Relaxed structures from a DFT study of randomly placed interstitial H atoms in CoSi (P213); 3.1 per 100 lattice sites

They can include metastable forms, forms that only their symmetry keeps from distorting, and reference structures, such as a clean host or a free molecule. Many lattices were held, and may come from another functional. Learned potentials proposed many of the starting structures, and made any amorphous part.

A periodic cell (96 Co, 6 H and 96 Si atoms), relaxed in PBEsol with the lattice free:
198
Lattice="0.0009 -8.7944 -8.7957 0 -8.7958 8.7971 -13.1926 0.0007 0.0007" pbc="T T T"
Co -12.552 -8.154 -8.156
Co -8.14 -8.138 -8.14
Si -10.31 -8.095 -7.293
Si -5.904 -8.105 -7.281
Si -1.514 -8.101 -7.283
Co -0.645 -10.343 -7.234
Co -11.641 -9.431 -5.954
Co -7.235 -9.441 -5.954
Co -2.837 -9.431 -5.95
Si -12.503 -11.67 -5.901
Si -3.704 -11.673 -5.893
Si -12.511 -7.283 -5.913
Si -8.093 -7.272 -5.916
Si -3.712 -7.285 -5.908
Si -5.073 -9.479 -5.091
Si -0.692 -9.475 -5.081
Si -9.494 -9.413 -5.141
Co -10.356 -7.227 -5.051
Si -5.088 -5.086 -5.083
Si -0.685 -5.099 -5.091
Co -10.346 -11.635 -5.04
Co -5.953 -11.635 -5.034
Co -1.55 -11.625 -5.019
Co -5.952 -7.24 -5.036
Co -1.558 -7.237 -5.041
H -8.988 -11.194 -4.198
Co -12.537 -12.555 -3.767
Co -8.149 -12.551 -3.756
Co -3.754 -12.548 -3.751
Co -8.148 -8.167 -3.774
Co -3.753 -8.152 -3.754
Co -12.554 -8.149 -3.753
Co -12.546 -3.752 -3.753
Si -11.689 -10.296 -3.722
Si -7.207 -10.265 -3.696
Si -2.884 -10.302 -3.702
Si -11.687 -5.924 -3.722
Si -7.275 -5.904 -3.723
Si -2.897 -5.914 -3.717
Co -3.755 -3.752 -3.749
Si -10.319 -12.543 -2.866
Si -5.897 -12.501 -2.879
Si -1.505 -12.508 -2.885
Si -10.303 -8.114 -2.901
Si -5.89 -8.107 -2.885
Si -1.522 -8.099 -2.896
Co -0.645 -5.947 -2.85
Si -10.287 -3.773 -2.947
Si -5.91 -3.712 -2.889
Si -1.55 -3.743 -2.878
Co -9.432 -14.744 -2.841
Co -5.036 -14.748 -2.834
Co -9.433 -10.359 -2.842
Co -0.636 -10.354 -2.831
Co -5.024 -10.346 -2.831
Co -9.428 -5.972 -2.85
Co -5.037 -5.954 -2.835
H -10.791 -2.003 -1.994
Co -7.233 -13.828 -1.561
Co -2.834 -13.829 -1.555
Si -12.458 -11.7 -1.582
Co -11.628 -9.437 -1.559
Co -2.845 -9.434 -1.554
Si -8.057 -7.305 -1.584
Co -11.628 -5.037 -1.571
Co -7.24 -5.047 -1.56
Si -12.512 -16.075 -1.508
Si -8.098 -16.071 -1.506
Si -3.711 -16.078 -1.508
Co -11.642 -13.855 -1.547
Si -8.1 -11.685 -1.496
Si -3.716 -11.686 -1.505
Co -7.235 -9.445 -1.55
Si -12.501 -7.285 -1.527
Si -3.723 -7.293 -1.503
Co -2.857 -5.051 -1.543
Si -12.573 -2.93 -1.481
Si -8.08 -2.878 -1.522
Si -3.746 -2.855 -1.533
Si -9.479 -13.887 -0.684
Si -5.084 -13.882 -0.684
Si -0.692 -13.899 -0.692
Si -9.468 -9.494 -0.691
Si -5.089 -9.488 -0.68
Si -0.706 -9.413 -0.736
Si -5.094 -5.087 -0.688
Si -0.625 -5.14 -0.694
Si -9.491 -5.023 -0.746
Si -0.698 -0.679 -0.674
Co -10.349 -16.039 -0.646
Co -5.954 -16.029 -0.637
Co -1.562 -16.038 -0.641
Co -10.353 -11.638 -0.644
Co -5.951 -11.639 -0.634
Co -1.56 -11.635 -0.636
Co -10.353 -7.241 -0.644
Co -5.962 -7.242 -0.634
Co -1.567 -7.225 -0.646
Co -10.355 -2.826 -0.641
Co -5.95 -2.843 -0.637
Co -1.573 -2.845 -0.636
H -2.413 -4.205 -0.191
H -0.204 -11.197 0.192
H -8.995 -6.8 0.197
Co -3.76 -16.949 0.641
Co -12.547 -12.558 0.627
Co -8.152 -12.554 0.643
Co -3.754 -12.552 0.646
Co -12.554 -8.153 0.638
Co -8.156 -8.153 0.645
Co -8.153 -3.763 0.622
Co -3.758 -3.752 0.646
Si -11.679 -14.718 0.687
Si -7.277 -14.698 0.69
Si -2.893 -14.708 0.689
Si -11.612 -10.257 0.688
Si -7.278 -10.316 0.694
Si -2.906 -10.31 0.688
Co -3.767 -8.164 0.652
Si -2.907 -5.977 0.744
Si -11.684 -5.908 0.692
Si -7.215 -5.867 0.704
Co -12.557 -3.755 0.652
Si -11.687 -1.508 0.706
Si -7.274 -1.501 0.683
Si -2.889 -1.493 0.696
Si -10.289 -12.509 1.506
Si -5.906 -12.508 1.514
Si -1.54 -12.539 1.532
Si -10.328 -8.123 1.546
Si -5.909 -8.105 1.521
Si -1.52 -8.106 1.502
Si -10.302 -3.708 1.512
Si -5.9 -3.706 1.519
Co -5.036 -14.751 1.563
Co -9.436 -14.747 1.553
Co -0.642 -14.748 1.552
Co -5.046 -10.353 1.564
Co -0.643 -10.359 1.559
Co -9.427 -10.345 1.562
Co -9.434 -5.953 1.554
Co -5.037 -5.947 1.57
Co -0.648 -5.948 1.555
Si -1.472 -3.688 1.591
Co -9.434 -1.559 1.555
Co -5.034 -1.56 1.562
Co -11.633 -13.835 2.835
Co -7.235 -13.831 2.841
Si -12.459 -11.702 2.823
Co -11.663 -9.442 2.846
Co -7.241 -9.432 2.839
Co -2.848 -9.44 2.837
Co -11.627 -5.033 2.837
Co -2.84 -5.031 2.841
Si -8.057 -2.9 2.816
Co -2.851 -13.84 2.855
Si -8.101 -11.681 2.888
Si -3.728 -11.685 2.892
Si -12.51 -7.265 2.884
Si -8.103 -7.281 2.904
Si -3.724 -7.29 2.903
Co -7.238 -5.044 2.85
Si -9.471 -13.886 3.695
Si -9.473 -9.475 3.704
Si -5.093 -9.481 3.711
Si -0.719 -9.406 3.67
Co -1.569 -7.224 3.748
Si -9.478 -5.098 3.716
Si -5.084 -5.083 3.723
Si -0.689 -5.088 3.719
Co -10.354 -11.628 3.76
Co -5.957 -11.637 3.761
Co -1.561 -11.635 3.755
Co -10.356 -7.239 3.752
Co -5.955 -7.237 3.764
H -0.21 -11.201 4.6
Co -8.147 -12.55 5.038
Si -11.65 -10.23 5.036
Co -8.159 -8.155 5.046
Co -3.76 -8.151 5.043
Co -12.561 -8.145 5.041
Si -7.275 -10.299 5.084
Si -2.905 -10.299 5.082
Si -11.685 -5.913 5.083
Si -7.278 -5.916 5.094
Si -2.891 -5.904 5.092
Co -5.055 -10.339 5.949
Si -10.303 -8.081 5.917
Si -5.909 -8.101 5.915
Si -1.522 -8.099 5.908
Co -0.638 -10.359 5.965
Co -9.43 -10.343 5.962
Co -0.644 -5.957 5.951
Co -11.637 -9.435 7.247
Co -7.241 -9.434 7.242
Co -2.837 -9.441 7.236
Si -5.09 -9.477 8.11
Si -9.451 -9.45 8.14

A periodic cell (96 Co, 6 H and 96 Si atoms), relaxed in PBEsol with the lattice free:
198
Lattice="4.4002 -8.7974 4.3994 13.1964 4.3968 0.0002 0.0002 4.397 13.1948" pbc="T T T"
Co 5.04 0.636 0.645
Si 10.312 2.903 0.675
Si 2.886 0.685 1.507
Si 7.286 0.685 1.506
Si 11.693 0.7 1.49
Co 3.763 -1.558 1.562
Co 8.153 2.838 1.556
Co 12.557 2.84 1.555
Co 1.56 -0.641 2.837
Co 5.961 -0.636 2.846
Co 10.361 -0.649 2.834
Si 9.533 1.503 2.808
Co 10.35 3.751 2.844
Si 5.087 -2.895 2.886
Si 9.414 -2.946 2.9
Co 14.761 -0.638 2.852
Si 5.073 1.508 2.877
Si 13.899 1.515 2.886
Si 8.083 3.784 3.644
Si 3.72 -5.086 3.717
Si 8.101 -5.107 3.721
Co 11.642 -2.845 3.739
Si 3.709 -0.685 3.697
Si 8.109 -0.705 3.706
Si 12.545 -0.66 3.742
Co 11.653 1.541 3.738
Si 12.524 3.712 3.693
Co 7.238 -2.863 3.754
Co 2.848 -2.835 3.765
Co 16.046 -2.841 3.763
Co 2.838 1.556 3.753
Co 7.234 1.557 3.764
H 8.594 2.004 4.583
Co 5.041 -8.16 5.04
Co 5.042 -3.757 5.044
Co 9.437 -3.758 5.049
Co 13.829 -3.759 5.037
Co 0.632 0.647 5.033
Co 5.041 0.641 5.041
Co 9.445 0.648 5.035
Si 5.909 -5.914 5.086
Si 10.302 -5.918 5.09
Si 1.518 -1.501 5.083
Si 5.928 -1.543 5.059
Si 10.305 -1.525 5.084
Si 14.72 -1.513 5.087
Co 13.863 0.655 5.054
Si 5.884 2.894 5.081
Si 10.42 2.909 5.067
Si 2.898 -3.72 5.912
Si 7.284 -3.718 5.915
Si 11.669 -3.708 5.9
Si 16.088 -3.715 5.91
Co 12.549 -1.557 5.937
Si 2.816 0.736 5.896
Si 7.264 0.652 5.936
Si 11.704 0.692 5.901
Co 8.138 2.852 5.943
Si 11.706 5.097 5.919
Co 3.763 -5.962 5.958
Co 8.153 -5.96 5.956
Co 3.761 -1.56 5.959
Co 8.152 -1.55 5.955
Co 3.756 2.835 5.964
Co 12.571 2.847 5.968
H 4.587 -0.203 6.401
H 9.007 4.21 6.391
Co 5.955 -5.045 7.239
Co 10.339 -5.042 7.238
Co 14.77 -0.657 7.236
Co 1.565 -0.638 7.239
Co 10.355 -0.632 7.23
Co 5.965 3.767 7.242
Co 10.355 3.751 7.241
Si 5.089 -7.289 7.281
Si 5.08 -2.909 7.292
Si 9.466 -2.891 7.285
Si 13.899 -2.887 7.26
Co 5.938 -0.656 7.252
Si 0.687 1.519 7.296
Si 9.459 1.53 7.273
Si 13.903 1.507 7.283
Si 5.095 1.581 7.341
Si 3.717 -5.098 8.11
Si 8.097 -5.093 8.106
Co 11.625 -2.82 8.138
Si 8.098 -0.7 8.119
Si 12.582 -0.733 8.084
Si 3.699 3.716 8.117
Si 12.525 3.72 8.114
Co 2.842 -2.852 8.16
Co 16.032 -2.851 8.16
Co 7.228 -2.84 8.157
Si 3.662 -0.707 8.186
Co 7.249 1.544 8.154
Co 2.842 1.552 8.159
Co 11.64 1.565 8.156
Si 8.059 3.698 8.19
Co 11.646 5.954 8.15
H 10.8 0.209 8.596
Co 5.04 -3.761 9.443
Co 9.412 -3.758 9.438
Co 13.834 -3.768 9.431
Co 5.036 0.637 9.44
Co 9.439 0.64 9.442
Co 13.842 0.633 9.425
Co 9.438 5.038 9.431
Co 13.843 5.04 9.444
Si 5.905 -5.902 9.48
Si 10.278 -1.568 9.525
Si 5.898 -1.52 9.499
Si 14.724 -1.516 9.492
Si 1.516 2.888 9.487
Si 5.904 2.881 9.504
Si 10.307 2.895 9.492
Si 14.706 2.888 9.485
Si 7.275 -3.712 10.313
Si 11.613 -3.667 10.287
Co 12.557 -1.562 10.344
Si 2.883 0.694 10.325
Si 7.271 0.681 10.315
Si 16.099 0.676 10.306
Si 7.278 5.088 10.317
Si 11.684 5.099 10.296
Co 3.749 -1.566 10.376
Co 8.144 -1.557 10.36
Co 16.958 -1.556 10.359
Si 11.741 0.701 10.377
Co 3.759 2.835 10.36
Co 8.149 2.828 10.365
Co 12.556 2.844 10.359
Co 12.558 7.242 10.354
Co 5.959 -5.043 11.639
Co 5.957 -0.643 11.642
Co 10.365 -0.636 11.635
Co 14.762 -0.636 11.645
Si 13.951 1.51 11.622
Co 1.563 3.757 11.637
Co 5.953 3.754 11.642
Co 10.344 3.764 11.625
Co 14.752 3.754 11.647
Si 5.092 -2.891 11.694
Si 9.465 -2.89 11.702
Si 13.9 -2.819 11.727
Si 5.087 1.509 11.693
Si 9.476 1.503 11.684
Si 9.483 5.915 11.677
Si 13.895 5.922 11.683
Co 11.641 -2.849 12.545
Si 3.723 -0.683 12.508
Si 8.108 -0.689 12.513
Si 12.518 -0.708 12.507
Si 16.916 -0.686 12.512
Si 3.71 3.705 12.51
Si 8.089 3.716 12.502
Si 12.493 3.791 12.455
Co 11.633 5.974 12.539
Si 12.513 8.113 12.502
Co 7.24 -2.842 12.559
Co 2.841 1.555 12.562
Co 7.242 1.555 12.559
Co 11.644 1.567 12.577
Co 16.042 1.558 12.565
Co 7.237 5.954 12.554
H 13.008 1.996 13.394
Co 5.048 -3.76 13.838
Co 9.441 -3.765 13.84
Co 5.046 0.64 13.838
Co 9.45 0.638 13.839
Co 13.845 0.643 13.838
Si 10.245 2.904 13.808
Co 9.441 5.046 13.82
Co 13.839 5.033 13.834
Si 5.917 -1.513 13.887
Si 10.298 -1.533 13.879
Si 14.728 -1.512 13.892
Si 1.513 2.888 13.882
Si 5.91 2.884 13.887
Si 14.797 2.939 13.903
Si 7.29 -3.714 14.711
Co 12.563 -1.575 14.739
Si 11.678 0.578 14.692
Si 2.902 0.7 14.718
Si 7.28 0.676 14.697
Si 16.103 0.694 14.715
Co 3.779 -1.551 14.765
Co 8.161 -1.564 14.755
Co 8.16 2.835 14.754
Co 12.568 2.846 14.759
H 11.197 2.392 15.578
Co 10.346 -0.66 16.048
Co 5.961 -0.645 16.038
Co 14.757 -0.636 16.029
Si 5.097 -2.892 16.087
Si 9.481 -2.898 16.089
Si 13.909 1.512 16.095
Si 12.511 -0.703 16.902
Co 7.24 -2.849 16.957

A periodic cell (96 Co, 6 H and 96 Si atoms), relaxed in PBEsol with the lattice free:
198
Lattice="0.0007 -8.7909 -8.7917 0.0002 -8.7902 8.7909 -13.1862 -4.3946 0.0002" pbc="T T T"
Co -12.543 -12.545 -8.155
Si -2.87 -10.304 -8.098
Si -10.31 -12.488 -7.273
Si -1.505 -8.1 -7.287
Co -5.034 -10.347 -7.241
Co -0.641 -10.343 -7.239
Co -11.638 -13.819 -5.965
Co -7.231 -13.829 -5.951
Co -7.23 -9.434 -5.952
Co -2.836 -9.431 -5.957
Si -12.499 -11.668 -5.909
Si -8.111 -11.687 -5.894
Si -3.707 -11.675 -5.905
Si -3.69 -7.28 -5.917
Si -9.486 -13.868 -5.087
Si -5.083 -13.873 -5.072
Si -9.474 -9.487 -5.086
Si -5.073 -9.494 -5.077
Si -0.689 -9.478 -5.104
Co -10.347 -11.625 -5.041
Co -5.953 -11.632 -5.039
Co -1.552 -11.629 -5.037
Co -5.927 -7.24 -5.035
Co -1.551 -7.23 -5.037
Co -12.542 -16.935 -3.752
Si -11.72 -14.68 -3.782
Co -12.538 -12.536 -3.757
Co -8.153 -12.549 -3.751
Co -3.758 -12.545 -3.754
Co -12.545 -8.151 -3.753
Co -3.739 -8.154 -3.766
Co -8.146 -8.141 -3.753
Si -2.919 -5.882 -3.785
Si -7.27 -14.69 -3.712
Si -2.887 -14.695 -3.704
Si -11.672 -10.299 -3.712
Si -7.279 -10.31 -3.709
Si -2.889 -10.318 -3.716
Si -10.286 -16.966 -2.937
Co -9.443 -14.729 -2.851
Si -10.302 -12.48 -2.889
Si -5.906 -12.499 -2.885
Si -1.52 -12.507 -2.894
Si -1.485 -8.181 -2.938
Si -10.333 -8.14 -2.859
Si -5.898 -8.114 -2.892
Si -1.509 -3.695 -2.888
Co -5.037 -14.745 -2.833
Co -0.642 -14.739 -2.836
Co -0.63 -10.364 -2.845
Co -9.428 -10.339 -2.841
Co -5.036 -10.35 -2.843
Co -0.641 -5.95 -2.84
Co -5.015 -5.946 -2.824
H -10.793 -15.182 -2.005
H -1.986 -6.393 -1.999
Co -11.627 -18.221 -1.562
Co -7.223 -18.211 -1.557
Co -11.629 -13.828 -1.559
Co -7.238 -13.829 -1.556
Co -2.841 -13.828 -1.557
Co -7.231 -9.426 -1.561
Co -2.834 -9.444 -1.562
Si -3.736 -7.361 -1.562
Co -7.24 -5.037 -1.55
Co -2.836 -5.04 -1.552
Si -12.569 -16.123 -1.492
Si -3.696 -16.073 -1.515
Si -8.113 -16.04 -1.543
Si -12.49 -11.675 -1.512
Si -8.1 -11.672 -1.511
Si -3.712 -11.683 -1.512
Co -11.645 -9.449 -1.543
Si -12.497 -7.279 -1.507
Si -8.116 -7.296 -1.491
Si -3.685 -2.874 -1.521
Si -9.498 -18.269 -0.689
Si -5.002 -18.308 -0.708
Si -5.081 -13.863 -0.692
Si -0.697 -13.884 -0.68
Si -9.456 -13.843 -0.662
Si -9.478 -9.486 -0.683
Si -5.088 -9.505 -0.684
Si -0.692 -9.493 -0.689
Si -0.655 -5.054 -0.662
Si -5.092 -5.012 -0.722
Co -10.346 -16.022 -0.642
Co -5.947 -16.02 -0.639
Co -1.556 -16.027 -0.641
Co -10.346 -11.632 -0.646
Co -5.957 -11.632 -0.642
Co -1.57 -11.64 -0.638
Co -10.349 -7.246 -0.642
Co -5.96 -7.235 -0.634
Co -1.565 -7.237 -0.637
Si -9.535 -5.101 -0.607
Co -5.949 -2.823 -0.645
Co -1.551 -2.846 -0.64
H -6.783 -17.378 -0.198
H -4.598 -6.788 0.216
Co -12.545 -16.941 0.649
Co -8.151 -16.943 0.623
Co -3.747 -16.941 0.634
Co -12.553 -12.548 0.63
Co -3.76 -12.543 0.642
Co -3.759 -8.152 0.646
Co -8.157 -3.766 0.648
Co -3.752 -3.755 0.637
Si -7.287 -19.157 0.747
Si -11.679 -19.092 0.687
Si -11.685 -14.7 0.698
Si -7.269 -14.673 0.684
Si -2.886 -14.692 0.68
Co -8.141 -12.532 0.656
Si -11.672 -10.301 0.694
Si -7.284 -10.301 0.689
Si -2.888 -10.309 0.69
Co -8.148 -8.154 0.65
Co -12.53 -8.136 0.657
Si -11.687 -5.911 0.692
Si -7.301 -5.912 0.701
Si -2.816 -5.86 0.722
Si -10.308 -16.895 1.515
Si -10.314 -12.488 1.497
Si -5.905 -12.495 1.513
Si -1.511 -12.496 1.509
Si -10.299 -8.106 1.516
Si -5.934 -8.132 1.545
Si -1.505 -8.1 1.521
Si -5.899 -3.712 1.515
Si -1.501 -3.693 1.523
Co -9.437 -19.136 1.553
Si -5.838 -16.888 1.57
Co -9.429 -14.751 1.552
Co -5.035 -14.734 1.553
Co -0.64 -14.741 1.556
Co -9.436 -10.346 1.552
Co -5.041 -10.343 1.556
Co -0.65 -10.345 1.554
Co -9.442 -5.96 1.575
Co -5.04 -5.951 1.562
Co -0.631 -5.943 1.559
Co -11.627 -18.215 2.843
Si -8.048 -16.084 2.817
Co -11.643 -13.825 2.831
Co -2.843 -13.82 2.823
Co -11.629 -9.43 2.843
Co -2.844 -9.426 2.832
Co -2.839 -5.031 2.849
Si -12.513 -16.069 2.887
Co -7.239 -13.83 2.851
Si -12.506 -11.674 2.88
Si -8.099 -11.668 2.876
Si -3.707 -11.668 2.881
Co -7.248 -9.446 2.856
Si -12.5 -7.285 2.882
Si -8.104 -7.282 2.897
Si -3.706 -7.275 2.903
Si -9.502 -13.803 3.644
Si -5.074 -13.855 3.688
Si -0.689 -13.867 3.699
Co -10.354 -11.618 3.74
Si -9.473 -9.482 3.699
Si -5.082 -9.481 3.707
Si -0.699 -9.478 3.703
Co -5.949 -7.232 3.75
Si -0.687 -5.08 3.714
Co -10.349 -16.018 3.759
Co -5.955 -11.633 3.756
Co -1.56 -11.628 3.75
Co -10.348 -7.234 3.76
Co -1.557 -7.227 3.755
H -8.99 -15.578 4.591
Co -8.155 -12.557 5.035
Co -12.563 -12.535 5.027
Co -3.75 -12.535 5.037
Co -3.751 -8.151 5.035
Co -8.14 -8.149 5.044
Si -11.699 -14.689 5.074
Si -7.178 -14.676 5.077
Si -11.696 -10.298 5.072
Si -7.275 -10.3 5.08
Si -2.879 -10.294 5.075
Si -5.891 -12.477 5.908
Si -10.38 -12.448 5.883
Co -9.419 -10.365 5.949
Co -5.033 -10.34 5.944
Si -5.895 -8.1 5.89
Si -1.51 -8.096 5.903
Co -9.438 -14.748 5.959
Co -0.639 -10.347 5.953
H -8.593 -13.378 6.392
Co -11.622 -13.826 7.226
Co -2.82 -9.436 7.227
Si -12.51 -11.672 7.288
Si -8.095 -11.611 7.338
Co -10.348 -11.635 8.147
Si -0.683 -9.479 8.101
